Relaxed surfaces of Mg4MnGe3O12 (R-3)

Miller indices refer to the conventional cell with roughly a = 9.9 Å, c = 13.7 Å. A slab's termination, or an adsorbate's site, needn't be the most stable one. Unless it was free, the lattice is the bulk crystal's, which may come from another functional.

A (0001) slab (18 Ge, 24 Mg, 6 Mn and 72 O atoms), relaxed in r2SCAN+U:
120
Lattice="9.888 0 0 -4.944 8.5632 0 0 0 27.3629" pbc="T T F"
Mg 0 0 7.657
Mg -2.456 4.282 7.696
Mg 2.464 4.296 7.696
Mg -0.008 8.549 7.696
O 0.906 1.623 8.016
O 5.848 1.618 8.011
O -1.516 2.676 8.011
O 3.421 2.69 8.011
O 0.601 4.247 8.017
O 5.563 4.255 8.011
O -1.566 5.919 8.017
O 3.384 5.912 8.011
O -3.991 6.967 8.016
O 0.965 6.96 8.017
O -1.868 8.538 8.011
O 3.085 8.537 8.016
Ge 2.474 1.428 8.964
Ge 7.414 1.428 8.964
Mn 0 5.709 8.991
Ge 4.944 5.707 8.964
Ge -0.002 2.853 9.145
Mn 4.944 2.854 9.134
Ge -2.472 7.139 9.145
Ge 2.474 7.135 9.145
O 1.792 0.054 10.141
O 6.736 0.054 10.139
O 3.992 1.513 10.135
O 8.945 1.525 10.141
O 1.623 2.702 10.139
O 6.582 2.701 10.135
O -0.691 4.33 10.138
O 4.258 4.35 10.135
O 1.539 5.8 10.138
O 6.473 5.807 10.139
O -0.848 6.996 10.138
O 4.095 6.984 10.141
Mg 0 0 11.065
Mg 4.951 0.006 11.069
Mg 2.474 4.272 11.069
Mg 7.407 4.285 11.069
Mg 2.486 1.425 11.731
Mg 7.411 1.44 11.731
Mg 0 5.709 11.722
Mg 4.935 5.698 11.731
O 5.605 1.342 12.626
O 0.666 1.356 12.615
O -1.631 3.038 12.619
O 3.303 3.038 12.626
O 0.967 4.175 12.619
O 5.924 4.183 12.626
O -1.811 5.638 12.619
O 3.129 5.632 12.619
O -4.103 7.309 12.615
O 0.845 7.313 12.619
O -1.498 8.456 12.619
O 3.437 8.462 12.615
Ge -0.004 2.853 13.502
Mn 4.944 2.854 13.539
Ge -2.471 7.14 13.502
Ge 2.475 7.134 13.502
Mn 0 0 13.824
Ge 4.948 0.001 13.861
Ge 2.471 4.278 13.861
Ge 7.413 4.284 13.861
O -0.661 1.513 14.737
O 4.279 1.499 14.749
O 1.498 2.961 14.745
O 6.451 2.956 14.749
O -0.845 4.105 14.745
O 4.103 4.108 14.749
O -3.128 5.785 14.745
O 1.812 5.779 14.745
O -0.967 7.242 14.745
O 3.964 7.235 14.737
O -3.304 8.379 14.737
O 1.63 8.38 14.745
Mg 2.458 1.429 15.632
Mg 7.421 1.414 15.632
Mg 0 5.709 15.64
Mg 4.953 5.72 15.632
Mg -0.007 2.848 16.294
Mg 4.944 2.854 16.298
Mg -2.474 7.145 16.294
Mg 2.481 7.133 16.294
O 3.321 0.152 17.225
O 8.25 0.154 17.229
O 0.952 1.341 17.229
O 5.887 1.33 17.223
O 3.152 2.801 17.223
O 8.095 2.8 17.225
O 0.848 4.421 17.225
O 5.793 4.433 17.223
O -1.539 5.618 17.225
O 3.415 5.611 17.225
O 0.691 7.087 17.225
O 5.63 7.068 17.229
Mn 0 0 18.229
Ge 4.946 0.001 18.217
Ge 2.472 4.279 18.217
Ge 7.414 4.283 18.217
Ge 2.47 1.426 18.399
Ge 7.418 1.426 18.399
Mn 0 5.709 18.372
Ge 4.944 5.711 18.399
O 4.037 1.231 19.347
O 6.803 2.881 19.347
O -0.965 4.457 19.346
O 3.991 4.451 19.347
O 1.566 5.499 19.346
O -0.601 7.17 19.346
O 1.523 0.164 19.352
O 6.46 0.178 19.352
O 8.984 1.237 19.352
O 1.868 2.88 19.352
O 6.504 5.506 19.352
O 4.325 7.162 19.352
Mg 0.008 2.868 19.667
Mg 4.944 2.854 19.705
Mg -2.464 7.122 19.667
Mg 2.456 7.136 19.667

A (01-12) slab (12 Ge, 16 Mg, 4 Mn and 48 O atoms), relaxed in r2SCAN+U:
80
Lattice="7.3187 0 0 0 9.888 0 0 0 24.7737" pbc="T T F"
O 4.795 0.993 7.208
O 4.768 5.913 7.213
O 2.242 1.967 7.799
O 5.702 3.307 7.849
O 2.229 6.901 7.788
O 5.727 8.24 7.837
Ge 4.005 2.364 8.118
Ge 3.986 7.308 8.117
Mg 0.186 2.468 8.246
Mg 0.183 7.376 8.23
Mg 1.92 0.185 8.629
Mn 5.284 4.92 8.631
Mg 1.908 5.126 8.633
Ge 5.322 9.846 8.583
O 7.131 0.599 8.806
O 3.578 4.074 8.806
O 7.141 5.528 8.818
O 3.58 9.007 8.806
O 4.471 6.416 9.648
O 4.472 1.466 9.656
O 0.915 3.446 9.823
O 0.912 8.387 9.804
O 5.641 9.215 10.439
O 5.642 4.256 10.492
O 1.814 0.834 10.568
O 1.811 5.778 10.566
Ge 0.025 4.918 10.693
Mn 0.061 9.869 10.667
Mg 3.647 4.934 10.905
Mg 3.651 9.885 10.911
Mg 5.155 2.463 11.238
Mg 5.156 7.422 11.231
Ge 1.383 7.413 11.343
Ge 1.378 2.471 11.358
O 6.962 1.626 11.514
O 6.957 6.561 11.488
O 3.108 3.125 11.616
O 3.108 8.078 11.603
O 0.509 3.964 12.231
O 0.505 8.899 12.216
O 4.253 5.924 12.543
O 4.257 0.988 12.558
O 1.655 1.809 13.17
O 1.654 6.763 13.158
O 5.125 3.326 13.286
O 5.119 8.262 13.26
Ge 3.379 2.475 13.43
Ge 3.385 7.417 13.416
Mg 6.925 2.466 13.543
Mg 6.926 7.425 13.536
Mg 1.111 0.003 13.862
Mg 1.116 4.954 13.868
Mn 4.701 0.019 14.106
Ge 4.737 4.97 14.08
O 2.951 4.11 14.208
O 2.949 9.054 14.205
O 6.44 0.673 14.334
O 6.439 5.632 14.281
O 3.85 1.501 14.97
O 3.847 6.442 14.951
O 0.291 3.472 15.126
O 0.29 8.422 15.117
O 1.182 0.881 15.968
O 4.94 4.36 15.955
O 1.184 5.814 15.968
O 4.95 9.288 15.967
Mg 2.855 4.761 16.141
Mn 6.797 4.968 16.142
Mg 2.842 9.703 16.144
Ge 6.759 0.042 16.191
Mg 4.579 2.512 16.544
Mg 4.576 7.42 16.528
Ge 0.776 2.58 16.657
Ge 0.757 7.524 16.655
O 6.353 1.648 16.936
O 6.379 6.581 16.925
O 2.533 2.987 16.986
O 2.521 7.922 16.975
O 7.313 3.975 17.56
O 7.285 8.895 17.565

A (10-11) slab (12 Ge, 16 Mg, 4 Mn and 48 O atoms), relaxed in r2SCAN+U:
80
Lattice="7.3187 0 0 -0.6391 7.2907 0 0 0 27.6124" pbc="T T F"
O 1.199 3.059 7.179
O 4.528 6.684 7.172
O 3.743 2.008 7.377
O -0.229 5.67 7.368
Mg 5.675 1.259 7.542
Mg 1.703 4.921 7.558
Ge 2.014 1.606 7.799
Ge 5.361 5.255 7.809
O 5.729 3.452 8.167
O 1.754 7.087 8.175
O 0.242 1.026 8.322
O 3.571 4.665 8.362
Ge 4.042 2.982 9.013
Mn 0.08 6.61 9
Mg 0.183 3.096 9.095
Mg 3.539 6.754 9.112
O 4.906 1.325 9.542
O 2.32 2.359 9.46
O 0.921 4.956 9.55
O 5.656 6.007 9.46
O 4.527 3.478 10.756
O 0.556 7.113 10.778
O 7.091 2.437 10.967
O 3.11 6.069 10.966
Mg 1.787 1.69 11.232
Mg 5.141 5.344 11.243
Mn 5.342 1.818 11.304
Ge 1.381 5.451 11.288
O 5.767 0.1 11.968
O 3.61 1.37 12.043
O 1.795 3.757 11.954
O -0.362 5.019 12.049
Ge 0.049 3.32 12.68
Ge 3.393 6.964 12.686
Mg 3.596 3.403 12.781
Mg -0.381 7.059 12.774
O 5.639 2.699 13.004
O 1.666 6.343 13.002
O 0.902 1.636 13.175
O 4.241 5.275 13.181
O 4.499 0.12 14.437
O 0.521 3.772 14.431
O 3.097 2.704 14.61
O 6.442 6.348 14.609
Mg 5.143 1.988 14.839
Mg 1.166 5.645 14.832
Ge 1.369 2.083 14.927
Ge 4.714 5.728 14.932
O 1.791 0.386 15.569
O 6.953 1.656 15.644
O 5.124 4.028 15.563
O 2.967 5.29 15.658
Ge 3.381 3.596 16.325
Mn -0.58 7.23 16.308
Mg 3.614 0.067 16.38
Mg 6.94 3.703 16.369
O 1.652 2.978 16.647
O 4.99 6.61 16.645
O 4.207 1.934 16.834
O 0.236 5.569 16.856
O 0.495 0.431 18.07
O 3.841 4.092 18.063
O 6.425 3.04 18.152
O 2.443 6.688 18.152
Mg 1.224 2.293 18.5
Mg 4.579 5.951 18.517
Mn 4.682 2.437 18.613
Ge 0.72 6.065 18.599
O 5.16 0.73 19.29
O 1.191 4.382 19.25
O 3.008 1.96 19.437
O 6.352 5.595 19.445
Ge 3.388 0.15 19.813
Ge 6.72 3.792 19.803
Mg 7.045 0.498 20.07
Mg 3.059 4.126 20.054
O 4.991 3.378 20.244
O 1.02 7.039 20.235
O 0.234 2.363 20.44
O 3.564 5.988 20.433
